Relaxed structures: BaAgF5

Films of BaAgF5 were cut with (001), (010) or (100) faces. Each has the bulk's composition, and bare surfaces. Indices refer to the conventional cell of the ordered crystal (P-1). The in-plane lattice was held at the bulk's, and all atoms relaxed.

BaAgF5 (P-1), relaxed in HSE06:
{"group": "P-1", "cell": {"a": 4.472, "b": 7.136, "c": 7.805, "alpha": 90.58, "beta": 101.18, "gamma": 103.01}, "sites": [["Ag", "2i", 0.031, 0.1884, 0.3201], ["Ba", "2i", 0.3889, 0.7002, 0.1595], ["F", "2i", 0.0147, 0.5535, 0.6862], ["F", "2i", 0.0611, 0.9244, 0.3226], ["F", "2i", 0.1937, 0.3504, 0.0089], ["F", "2i", 0.3548, 0.8951, 0.8454], ["F", "2i", 0.415, 0.2649, 0.4838]]}

The (001) surface of BaAgF5 (P-1), 7.6 Å film, relaxed in r2SCAN:
14
Lattice="6.8374 0.0469 0 -0.8457 4.2725 0 0 0 20.2184" pbc="T T F"
F 4.38 1.636 6.623
F -0.247 2.929 7.664
Ag 4.652 3.135 7.739
F 2.729 3.412 7.763
Ba 1.601 1.179 8.823
F 5.796 0.349 8.939
F 3.835 1.982 9.965
F 1.39 3.407 10.254
F 0.275 0.768 11.279
Ba 3.625 4.211 11.395
F 2.497 1.978 12.455
Ag 0.574 2.254 12.48
F 5.472 2.46 12.554
F 0.845 3.753 13.595

The (001) surface of BaAgF5 (P-1), 7.6 Å film, relaxed in PBEsol:
14
Lattice="6.899 0 0 -0.8826 4.2653 0 0 0 20.2184" pbc="T T F"
F 4.693 1.579 6.488
F 2.874 3.184 7.639
F -0.164 2.988 7.683
Ag 4.795 3.04 7.67
F 5.844 0.239 8.932
Ba 1.569 1.229 8.896
F 3.813 1.883 10.013
F 1.423 3.454 10.206
F 0.275 0.833 11.286
Ba 3.667 4.108 11.322
Ag 0.441 2.297 12.548
F 5.4 2.349 12.535
F 2.362 2.153 12.579
F 0.543 3.759 13.73

The (010) surface of BaAgF5 (P-1), 13.5 Å film, relaxed in r2SCAN:
28
Lattice="4.3552 0.0142 0 -1.5491 7.5269 0 0 0 25.9544" pbc="T T F"
F 2.585 4.924 6.481
F 1.225 7.522 7.194
Ba 0.591 0.992 7.672
F 0.618 3.635 7.78
Ag 2.003 4.878 8.267
F -0.938 6.077 8.831
F 2.792 2.233 9.121
F 1.495 4.798 10.154
F 0.834 0.899 10.344
Ag 2.208 2.101 10.966
F 3.634 3.234 11.539
Ba -0.58 5.92 11.648
F 1.641 7.377 11.889
F 1.549 1.967 12.775
F 1.417 4.845 13.179
F -0.224 6.961 14.065
Ba 3.545 0.892 14.306
F -0.668 3.578 14.415
Ag 0.757 4.711 14.989
F 2.132 5.913 15.61
F 1.47 2.014 15.8
F 0.173 4.579 16.833
F 3.904 0.735 17.124
Ag 0.962 1.934 17.688
F 2.348 3.177 18.174
Ba 2.375 5.819 18.282
F 0.191 6.817 18.76
F 0.38 1.888 19.474

The (010) surface of BaAgF5 (P-1), 13.5 Å film, relaxed in PBEsol:
28
Lattice="4.3557 0 0 -1.574 7.5631 0 0 0 25.9544" pbc="T T F"
F 2.607 5.03 6.475
F 2.832 0.46 6.795
Ba 0.656 1.114 7.594
F 0.683 3.717 7.809
Ag 2.068 4.958 8.268
F -0.917 6.232 8.775
F 2.869 2.271 9.104
F 1.563 4.912 10.149
F 0.943 0.898 10.3
Ag 2.28 2.133 10.936
F 3.655 3.326 11.507
Ba -0.533 6.009 11.629
F 1.687 7.385 11.927
F 1.62 1.971 12.735
F 1.324 4.859 13.22
F -0.318 7.008 14.027
Ba 3.477 0.821 14.325
F -0.712 3.505 14.447
Ag 0.663 4.697 15.018
F 2 5.932 15.655
F 1.381 1.919 15.805
F 0.075 4.559 16.851
F 3.86 0.599 17.179
Ag 0.876 1.872 17.686
F 2.26 3.113 18.145
Ba 2.288 5.716 18.36
F 0.112 6.37 19.159
F 0.337 1.8 19.479

The (100) surface of BaAgF5 (P-1), 8.3 Å film, relaxed in r2SCAN:
28
Lattice="7.6847 -0.0725 0 -0.1102 6.8368 0 0 0 20.6596" pbc="T T F"
F 3.354 3.873 6.23
F 7.45 6.397 6.474
Ba 1.74 1.707 6.848
F 3.255 6.475 7.305
F 6.731 1.872 7.389
Ag 6.413 0.05 7.931
F 0.996 3.808 7.917
Ag 3.282 4.641 7.995
F 5.87 5.061 8.35
F 3.488 2.798 8.65
F 1.036 1.099 9.155
F 5.402 0.749 9.416
F 3.112 5.34 9.766
Ba 7.175 3.154 9.861
Ba 3.072 0.979 10.799
F 7.025 5.629 10.894
F 4.845 3.384 11.244
F 1.527 3.106 11.504
F 6.76 1.335 12.009
F 4.267 5.909 12.31
F 1.567 0.398 12.742
Ag 3.835 4.083 12.729
Ag 6.856 6.329 12.664
F 3.517 2.261 13.271
F 6.882 4.494 13.355
Ba 0.823 2.498 13.812
F 2.687 4.573 14.185
F 6.893 0.26 14.43

The (100) surface of BaAgF5 (P-1), 8.3 Å film, relaxed in PBEsol:
28
Lattice="7.7252 -0.0001 0 -0.0457 6.8988 0 0 0 20.6596" pbc="T T F"
F 3.309 3.867 6.211
F 7.58 6.553 6.516
Ba 1.735 1.739 6.902
F 3.221 6.502 7.191
F 6.791 1.956 7.432
Ag 6.448 0.132 7.947
F 0.976 3.824 7.931
Ag 3.276 4.705 7.945
F 5.96 5.209 8.358
F 3.488 2.891 8.655
F 1.084 1.16 9.198
F 5.398 0.824 9.403
F 3.161 5.48 9.689
Ba 7.243 3.262 9.859
Ba 3.098 1.007 10.8
F 7.135 5.687 10.971
F 4.944 3.444 11.256
F 1.533 3.108 11.462
F 6.854 1.377 12.004
F 4.336 5.958 12.301
F 1.641 0.444 12.729
Ag 3.894 4.137 12.712
Ag 7.02 6.462 12.714
F 3.551 2.313 13.227
F 7.075 4.665 13.468
Ba 0.882 2.53 13.758
F 2.716 4.614 14.144
F 7.033 0.401 14.448

The (100) surface of BaAgF5 (P-1), 8.3 Å film, relaxed in HSE06:
28
Lattice="7.8053 0.0665 0 0.0146 7.1325 0 0 0 20.6596" pbc="T T F"
F 3.367 4.011 6.167
F 7.758 6.911 6.557
Ba 1.796 1.82 6.878
F 3.234 6.658 7.058
F 6.843 2.038 7.465
Ag 6.512 0.217 7.935
F 1.002 3.928 7.853
Ag 3.316 4.899 7.86
F 6.128 5.53 8.323
F 3.543 3.135 8.626
F 1.152 1.26 9.187
F 5.371 0.841 9.33
F 3.189 5.722 9.571
Ba 7.371 3.512 9.818
Ba 3.116 0.99 10.842
F 7.312 5.913 11.089
F 5.116 3.662 11.33
F 1.529 3.176 11.473
F 6.943 1.368 12.034
F 4.373 6.105 12.336
Ag 3.974 4.285 12.724
F 1.679 0.508 12.807
Ag 7.185 6.736 12.799
F 3.644 2.464 13.195
F 7.267 4.977 13.601
Ba 0.885 2.616 13.782
F 2.744 4.724 14.103
F 7.12 0.491 14.493
